Relaxed point defects in La3Al5O12 (Ia-3d)

Each is one defect in a periodic cell, named by the atoms that it adds and removes. Nearby atoms may have rearranged, and its site needn't be the most stable one. Unless it was free, the lattice is the bulk crystal's, which may come from another functional.

One interstitial Be atom (Al20BeLa12O48, charge +2), loosely relaxed in r2SCAN:
81
Lattice="6.2002 6.2002 -6.2002 6.2002 6.2002 6.2002 6.2002 -6.2002 -6.2002" pbc="T T T"
O 11.78 0.746 -10.374
Be 10.702 1.852 -9.9
Al 10.842 -0.278 -9.177
O 11.1 3.321 -9.041
O 13.734 2.558 -8.897
O 9.786 1.145 -8.789
Al 12.418 3.026 -7.788
O 8.741 3.569 -7.476
O 8.042 -0.421 -6.758
O 11.865 1.773 -6.662
O 12.904 4.352 -6.694
O 6.743 -4.336 -6.594
Al 9.359 -1.525 -6.235
La 9.302 1.563 -6.18
La 15.494 4.63 -6.207
Al 9.28 4.686 -6.178
Al 12.388 6.172 -6.217
O 6.762 1.855 -5.784
O 10.606 -0.403 -5.659
O 14.216 6.598 -5.661
O 7.999 5.833 -5.625
O 8.848 -2.64 -4.933
O 14.937 2.648 -4.935
O 9.843 3.544 -4.935
La 6.521 -2.847 -4.737
La 12.397 3.095 -4.681
Al 6.227 3.124 -4.634
O 6.655 -0.49 -4.388
O 12.833 0.571 -4.387
O 11.965 5.632 -4.393
O 8.888 1.295 -3.662
O 15.887 4.83 -3.674
O 9.735 7.484 -3.663
O 4.948 2.539 -3.522
O 7.499 3.671 -3.513
O 13.67 8.787 -3.486
Al 7.777 0.032 -3.083
La 10.855 0 -3.114
La 4.673 0.109 -3.148
Al 9.313 3.117 -3.112
Al 15.474 3.078 -3.106
La 7.756 6.229 -3.097
Al 10.849 6.204 -3.111
La 13.925 6.177 -3.12
Al 9.355 9.295 -3.078
O 11.116 2.549 -2.694
O 13.66 3.649 -2.688
O 8.88 -1.267 -2.55
O 2.685 1.303 -2.536
O 9.72 4.939 -2.541
O 6.625 0.553 -1.826
O 5.836 5.52 -1.781
O 11.986 6.782 -1.846
Al 12.378 3.106 -1.573
La 6.266 3.065 -1.523
La 12.351 9.324 -1.514
O 8.778 2.669 -1.26
O 3.678 3.543 -1.3
O 9.876 8.873 -1.27
O 4.362 -0.431 -0.598
O 8.05 6.597 -0.565
O 10.599 0.419 -0.539
O 11.848 4.418 -0.461
Al 12.413 0.032 -0.073
Al 9.293 1.511 -0.021
La 3.158 1.562 -0.012
La 9.335 4.646 -0.033
Al 6.235 6.174 0.023
Al 12.402 6.258 -0.044
Al 9.304 7.742 -0.008
O 5.652 1.809 0.447
O 6.792 4.362 0.463
O 10.597 6.633 0.542
O 11.874 10.65 0.487
O 9.851 2.567 1.353
Al 6.189 3.101 1.563
O 8.892 5.002 2.533
O 4.933 3.66 2.696
Al 7.746 6.264 3.096
Al 9.091 3.325 3.152
O 6.647 5.674 4.368

One interstitial Be atom (Al20BeLa12O48), relaxed in r2SCAN:
81
Lattice="6.2002 6.2002 -6.2002 6.2002 6.2002 6.2002 6.2002 -6.2002 -6.2002" pbc="T T T"
O 12.001 0.458 -10.695
Al 10.89 -0.004 -9.338
O 9.777 1.285 -8.774
O 13.711 2.612 -8.753
Al 12.39 3.132 -7.699
O 8.742 3.548 -7.479
O 8.052 -0.384 -6.752
O 6.658 -4.492 -6.602
O 11.852 1.852 -6.586
O 12.933 4.406 -6.577
Al 9.332 -1.496 -6.213
Al 6.232 0.007 -6.181
Al 12.422 0.031 -6.195
La 9.312 1.597 -6.209
La 15.401 4.622 -6.234
Al 9.269 4.69 -6.206
Al 12.408 6.221 -6.171
O 6.775 1.828 -5.767
O 10.607 -0.375 -5.671
O 7.916 5.802 -5.739
O 14.228 6.634 -5.627
O 8.814 -2.55 -4.892
O 14.945 2.676 -4.898
O 9.829 3.575 -4.917
Al 6.194 3.094 -4.653
La 6.299 -2.97 -4.573
La 12.391 3.109 -4.603
O 6.647 -0.499 -4.357
O 12.836 0.573 -4.374
O 12.016 5.651 -4.35
O 8.877 1.304 -3.658
O 15.948 4.923 -3.662
O 9.849 7.51 -3.589
O 4.926 2.546 -3.516
O 7.468 3.679 -3.543
O 13.705 8.746 -3.525
La 10.822 -0.031 -3.204
Al 3.124 -3.095 -3.11
La 4.644 0.019 -3.056
Al 7.757 0.04 -3.075
Al 3.105 3.093 -3.078
Al 9.293 3.124 -3.097
Al 10.904 6.189 -3.07
La 13.999 6.194 -3.09
La 7.831 6.298 -2.971
O 11.123 2.539 -2.654
O 4.929 -2.521 -2.634
O 13.686 3.627 -2.627
O 8.867 -1.255 -2.526
O 2.661 1.266 -2.522
O 9.768 4.929 -2.522
O 6.632 0.57 -1.796
O 5.787 5.695 -1.828
O 12.025 6.732 -1.795
La 6.221 3.147 -1.558
La 12.37 9.2 -1.581
Al 12.396 3.065 -1.513
O 8.745 2.685 -1.277
O 3.679 3.569 -1.274
O 9.876 8.867 -1.256
O 10.493 0.365 -0.636
O 4.378 -0.413 -0.509
O 8.046 6.647 -0.501
O 11.895 4.375 -0.416
Al 12.166 -0.228 -0.231
Al 9.292 1.549 -0.008
La 9.347 4.644 0.017
Al 9.329 7.755 0.04
La 3.232 1.63 0.097
O 5.702 1.846 0.445
O 6.771 4.405 0.428
O 11.768 10.496 0.363
O 10.607 6.63 0.57
Be 0.965 0.96 0.959
O 9.879 2.659 1.265
Al 6.242 3.128 1.554
O 8.887 4.926 2.544
O 4.946 3.677 2.665
Al 3.113 3.112 3.111
Al 7.749 6.194 3.093
O 6.565 5.568 4.296

One interstitial Be atom (Al20BeLa12O48, charge +1, atomic moments summing to 0.6 μB), loosely relaxed in r2SCAN:
81
Lattice="6.2002 6.2002 -6.2002 6.2002 6.2002 6.2002 6.2002 -6.2002 -6.2002" pbc="T T T"
O 12.042 0.486 -10.662
Al 10.89 0.006 -9.327
O 9.777 1.293 -8.768
O 13.691 2.579 -8.8
Al 12.388 3.117 -7.708
O 8.74 3.561 -7.475
O 8.044 -0.387 -6.751
O 6.686 -4.46 -6.561
O 11.851 1.843 -6.59
O 12.939 4.392 -6.59
Al 9.317 -1.507 -6.216
Al 6.225 0.02 -6.193
Al 12.41 0.024 -6.183
La 9.304 1.605 -6.211
La 15.396 4.624 -6.228
Al 9.278 4.689 -6.196
Al 12.42 6.209 -6.178
O 6.773 1.828 -5.767
O 10.591 -0.387 -5.666
O 7.945 5.842 -5.714
O 14.228 6.634 -5.629
O 8.779 -2.598 -4.912
O 14.95 2.673 -4.9
O 9.835 3.576 -4.909
Al 6.201 3.098 -4.654
La 6.273 -2.924 -4.566
La 12.392 3.106 -4.602
O 6.639 -0.505 -4.361
O 12.836 0.573 -4.375
O 12.013 5.652 -4.359
O 8.875 1.301 -3.653
O 15.961 4.929 -3.662
O 9.802 7.49 -3.624
O 4.934 2.549 -3.513
O 7.472 3.696 -3.539
O 13.703 8.749 -3.529
La 10.829 -0.029 -3.206
Al 3.117 -3.091 -3.103
La 4.644 0.041 -3.064
Al 7.754 0.037 -3.074
Al 3.109 3.1 -3.086
Al 9.301 3.116 -3.093
Al 10.893 6.187 -3.085
La 14.003 6.193 -3.097
La 7.836 6.274 -2.927
O 4.93 -2.511 -2.643
O 11.13 2.539 -2.642
O 13.693 3.634 -2.626
O 8.863 -1.269 -2.544
O 2.662 1.271 -2.506
O 9.759 4.93 -2.512
O 6.63 0.568 -1.799
O 5.795 5.692 -1.825
O 12.012 6.737 -1.811
La 6.241 3.136 -1.557
La 12.374 9.198 -1.576
Al 12.406 3.076 -1.513
O 8.75 2.687 -1.269
O 3.69 3.56 -1.273
O 9.858 8.862 -1.271
O 10.502 0.368 -0.627
O 4.379 -0.406 -0.511
O 8.043 6.638 -0.507
O 11.892 4.378 -0.408
Al 12.156 -0.24 -0.243
Al 9.296 1.547 -0.001
La 9.337 4.64 0.041
Al 9.33 7.754 0.035
La 3.281 1.638 0.071
O 5.696 1.842 0.437
O 6.77 4.404 0.426
O 11.776 10.504 0.368
O 10.604 6.628 0.568
Be 0.947 0.944 0.942
O 9.896 2.661 1.269
Al 6.239 3.129 1.551
O 8.889 4.934 2.548
O 4.932 3.658 2.66
Al 3.109 3.109 3.106
Al 7.747 6.2 3.096
O 6.569 5.577 4.303
